Relaxed surfaces of Y4HfN5 (Immm)

Miller indices refer to the conventional cell with roughly a = 3.3 Å, b = 4.7 Å, c = 16.9 Å. A slab's termination, or an adsorbate's site, needn't be the most stable one. Unless it was free, the lattice is the bulk crystal's, which may come from another functional.

A (105) slab (5 Hf, 25 N and 20 Y atoms), relaxed in LDA:
50
Lattice="4.7344 0 0 -2.3672 11.8436 0 0 0 25.016" pbc="T T F"
N 0 2.144 7.791
Y 2.367 2.332 7.778
Y 0 4.781 7.768
N 2.367 4.768 7.793
N 0 7.138 7.787
Y 2.367 7.136 7.828
Y 0 9.52 7.819
N -0.001 11.834 7.86
Hf 0 0 8.006
N 2.367 9.621 7.968
N 2.367 11.767 10.048
Y 0 2.42 10.144
N 2.368 2.401 10.085
N 0 4.765 10.067
Y 2.367 4.783 10.135
N 0 9.494 10.116
Y 2.367 0.023 10.193
Y 0 7.141 10.151
N 2.367 7.249 10.19
Hf 2.368 9.456 10.174
N 2.368 9.401 12.409
Y 0 0.026 12.517
N 2.367 0.048 12.527
N 0 2.41 12.489
Y 2.367 2.432 12.499
Y 0 4.801 12.509
N 0 7.151 12.508
Hf 2.367 7.151 12.508
Y 0 9.501 12.507
N 2.367 4.9 12.607
Y 0 2.435 14.823
Hf 2.367 4.845 14.842
N 2.367 7.053 14.826
Y 2.367 0.039 14.872
N 0 0.058 14.931
N 0 4.808 14.9
Y 0 7.16 14.865
N 0 9.536 14.949
Y 2.367 9.519 14.881
N 2.367 2.535 14.968
Hf 2.367 2.458 17.01
N 2.367 4.681 17.048
Y 0 0.126 17.238
N 2.367 0.315 17.225
N 0.001 2.468 17.156
Y 0 4.782 17.197
N 0 7.164 17.229
Y 2.367 7.166 17.188
Y 0 9.521 17.248
N 2.368 9.534 17.223

A (010) slab (5 Hf, 25 N and 20 Y atoms), relaxed in LDA:
50
Lattice="3.334 0 0 0 16.8282 0 0 0 24.7687" pbc="T T F"
N 1.667 1.495 7.724
Y 0 3.331 7.667
N 1.667 5.016 7.667
Y 0 6.72 7.685
Y 0 10.108 7.685
N 1.667 11.812 7.667
Y 0 13.497 7.667
N 1.667 15.333 7.724
N 1.667 8.414 7.837
Hf 0 0 7.915
N 0 0 10.008
N 0 3.378 9.954
Y 1.667 5.065 10.015
N 0 6.874 9.974
Hf 1.667 8.414 9.993
N 0 9.954 9.974
Y 1.667 11.764 10.015
N 0 13.45 9.954
Y 1.667 1.711 10.066
Y 1.667 15.117 10.066
Hf 0 0 12.384
N 1.667 1.526 12.384
Y 0 3.367 12.384
N 1.667 5.035 12.384
Y 0 6.748 12.384
N 1.667 8.414 12.384
Y 0 10.08 12.384
N 1.667 11.793 12.384
Y 0 13.461 12.384
N 1.667 15.302 12.384
Y 1.667 1.711 14.702
Y 1.667 15.117 14.702
N 0 0 14.761
N 0 3.378 14.815
Y 1.667 5.065 14.754
N 0 6.874 14.795
Hf 1.667 8.414 14.776
N 0 9.954 14.795
Y 1.667 11.764 14.754
N 0 13.45 14.815
Hf 0 0 16.854
N 1.667 8.414 16.932
N 1.667 1.495 17.044
N 1.667 15.333 17.044
Y 0 3.331 17.102
N 1.667 5.016 17.102
Y 0 6.72 17.083
Y 0 10.108 17.083
N 1.667 11.812 17.102
Y 0 13.497 17.102

A (109) slab (7 Hf, 35 N and 28 Y atoms), relaxed in LDA:
70
Lattice="4.7344 0 0 -2.3672 17.2015 0 0 0 26.3747" pbc="T T F"
Y 0 3.464 7.728
N 2.367 3.511 7.921
Y 2.367 13.276 7.958
N 0 13.31 8.051
N 0 5.511 8.384
Hf 2.367 5.527 8.561
Y 0 15.391 8.741
N 2.367 15.36 8.682
N 2.367 7.658 8.916
Y 0 7.8 8.963
Y 0 0.345 9.384
N 2.367 0.462 9.528
N 0 10.027 9.634
Y 2.367 10.03 9.6
N 0 2.646 9.823
Hf 2.367 2.579 9.871
Y 0 12.342 10.09
N 2.367 12.393 10.063
N 2.367 4.883 10.493
Y 0 4.925 10.661
Y 2.367 14.666 10.957
N 0 14.783 11.029
N 0 7.22 11.195
Y 2.367 7.22 11.274
Hf 0 16.956 11.623
N 2.367 16.956 11.569
N 2.367 9.518 11.82
Y 0 9.499 11.877
N 2.367 1.949 12.089
Y 0 2.021 12.208
Y 2.367 11.78 12.498
N 0 11.864 12.642
N 0 4.298 12.872
Y 2.367 4.28 12.851
Hf 0 14.047 13.187
N 2.367 14.047 13.187
Y 0 6.614 13.524
N 2.367 6.595 13.503
N 0 16.231 13.732
Y 2.367 16.314 13.876
Y 2.367 8.872 14.167
N 0 8.945 14.286
Y 2.367 1.394 14.498
N 0 1.376 14.554
Hf 0 11.139 14.752
N 2.367 11.139 14.805
Y 0 3.673 15.101
N 2.367 3.674 15.18
N 0 13.312 15.346
Y 2.367 13.429 15.418
Y 2.367 5.968 15.714
N 0 6.01 15.882
N 2.367 15.702 16.311
Y 0 15.753 16.284
Hf 0 8.315 16.504
N 2.367 8.248 16.552
N 2.367 0.866 16.741
Y 0 0.863 16.775
N 0 10.432 16.847
Y 2.367 10.549 16.99
Y 2.367 3.094 17.412
N 0 3.235 17.459
Y 0 12.704 17.633
N 2.367 12.735 17.693
Hf 0 5.367 17.813
N 2.367 5.382 17.991
N 0 14.785 18.324
Y 2.367 14.819 18.417
N 0 7.383 18.454
Y 2.367 7.429 18.646

A (107) slab (6 Hf, 30 N and 24 Y atoms), relaxed in LDA with the first 23 atoms held:
60
Lattice="4.7344 0 0 -2.3672 14.3863 0 0 0 26.6109" pbc="T T F"
Y 0 8.605 11.161
Y 2.367 10.94 11.55
N 0 10.952 11.566
N 2.367 13.276 11.939
Y 0 13.288 11.956
Y 0 1.238 12.345
N 2.367 1.333 12.477
N 0 3.569 12.728
Hf 2.367 3.569 12.728
N 2.367 5.805 12.979
Y 0 5.9 13.111
N 0 8.248 13.516
Y 2.367 8.236 13.5
Y 0 10.584 13.906
N 2.367 10.572 13.889
Y 2.367 12.92 14.295
N 0 13.015 14.427
N 0 0.865 14.678
Hf 2.367 0.865 14.678
N 2.367 3.101 14.929
Y 0 3.196 15.061
Y 2.367 5.532 15.45
N 0 5.544 15.466
Y 0 2.226 7.621
N 2.367 2.271 7.716
N 0 4.385 8.084
Y 2.367 4.427 8.125
Y 0 6.71 8.485
N 2.367 6.797 8.644
N 0.001 8.964 8.882
Hf 2.367 8.951 9.038
N 2.367 11.118 9.196
Y 0 11.272 9.224
Y 2.367 13.568 9.646
N 0 13.571 9.677
N 0 1.574 9.816
Y 2.367 1.54 9.852
Y 0 3.946 10.42
N 2.367 4.067 10.471
N 0 6.275 10.737
Hf 2.367 6.247 10.813
N 2.367 8.531 11.041
Y 0 7.847 15.807
N 2.367 7.863 15.892
Y 2.367 10.209 16.162
N 0 10.272 16.329
Hf 0 12.654 16.7
N 2.367 0.434 16.824
N 2.367 12.585 16.755
Y 0 0.563 16.948
Y 2.367 2.852 17.325
N 0 2.831 17.387
Y 0 5.156 17.768
N 2.367 5.161 17.753
Y 2.367 7.514 18.163
N 0 7.675 18.194
Hf 0 9.831 18.314
N 2.367 9.862 18.486
N 0 11.911 18.729
Y 2.367 11.976 18.918

A (103) slab (4 Hf, 20 N and 16 Y atoms), relaxed in LDA:
40
Lattice="4.7344 0 0 -2.3672 9.7881 0 0 0 26.2009" pbc="T T F"
Y 0 2.598 7.594
N 2.367 2.63 7.656
N 0 0.394 8.282
Y 2.367 0.465 8.257
N 0 8.057 8.919
Hf 2.367 8.111 9.068
Y 0 5.872 9.429
N 2.367 6.011 9.555
N 0 3.483 9.693
Y 2.367 3.513 9.74
Y 0 1.207 10.533
N 2.367 1.19 10.472
N 2.367 8.574 11.052
Y 0 8.699 11.174
Hf 2.367 6.334 11.709
N 0 6.363 11.664
Y 0 4.091 12.216
N 2.367 4.231 12.281
N 0 1.789 12.774
Y 2.367 1.813 12.772
Y 2.367 9.246 13.429
N 0 9.27 13.427
N 2.367 6.828 13.92
Y 0 6.967 13.985
N 0 4.696 14.537
Hf 2.367 4.725 14.492
Y 0 2.36 15.026
N 2.367 2.485 15.149
N 0 0.081 15.729
Y 2.367 0.063 15.668
Y 2.367 7.545 16.461
N 0 7.576 16.508
N 2.367 5.048 16.646
Y 0 5.187 16.772
Hf 2.367 2.948 17.133
N 0 3.002 17.282
Y 0 0.806 17.944
N 2.367 0.877 17.919
N 2.367 8.429 18.545
Y 0 8.461 18.607

A (011) slab (6 Hf, 30 N and 24 Y atoms), relaxed in LDA with the first 22 atoms held:
60
Lattice="6.6681 0 0 1.667 8.7408 0 0 0 28.9723" pbc="T T F"
Y 1.667 6.793 12.207
Y 5.001 6.793 12.207
N 3.334 5.173 12.663
N 6.668 5.173 12.663
Y 1.667 3.535 13.124
Y 5.001 3.535 13.124
N 3.334 1.923 13.577
N 6.668 1.923 13.577
Y 1.667 0.312 14.031
Y 5.001 0.312 14.031
N 1.667 7.414 14.492
N 5.001 7.414 14.492
Y 3.334 5.795 14.947
Y 6.668 5.795 14.947
N 1.667 4.019 15.447
N 5.001 4.019 15.447
Hf 3.334 2.564 15.856
Hf 6.668 2.564 15.856
N 1.667 1.11 16.265
N 5.001 1.11 16.265
Y 1.667 8.075 16.765
Y 5.001 8.075 16.765
Y 1.669 5.093 7.637
N 3.178 3.713 8.211
N 6.821 3.717 8.214
Y 5.002 2.346 8.545
Y 1.663 2.118 8.643
N 3.364 0.671 9.263
N 6.63 0.686 9.271
Y 3.365 7.774 9.522
Y 6.647 7.824 9.5
N 1.672 6.103 9.683
N 4.997 6.235 10.022
Y 3.367 4.534 10.34
Y 6.631 4.543 10.336
N 4.992 2.786 10.826
N 1.678 2.724 10.892
Hf 3.338 1.3 11.304
Hf 6.664 1.275 11.299
N 3.317 8.523 11.692
N 6.685 8.532 11.695
N 3.351 6.489 17.283
N 6.652 6.492 17.287
Y 1.652 4.842 17.608
Y 5.015 4.851 17.612
N 3.331 3.22 18.092
N 6.669 3.191 18.198
Y 1.633 1.523 18.623
Y 5.037 1.512 18.626
N 1.669 8.597 18.997
N 3.329 0.017 19.4
Y 6.692 7.005 19.538
Y 3.306 7.054 19.513
N 1.643 5.336 19.908
N 5.042 5.307 19.91
Hf 3.338 3.92 20.068
Hf 6.657 3.771 20.198
N 1.81 2.557 20.709
N 4.865 2.551 20.704
Y 3.332 1.156 21.35
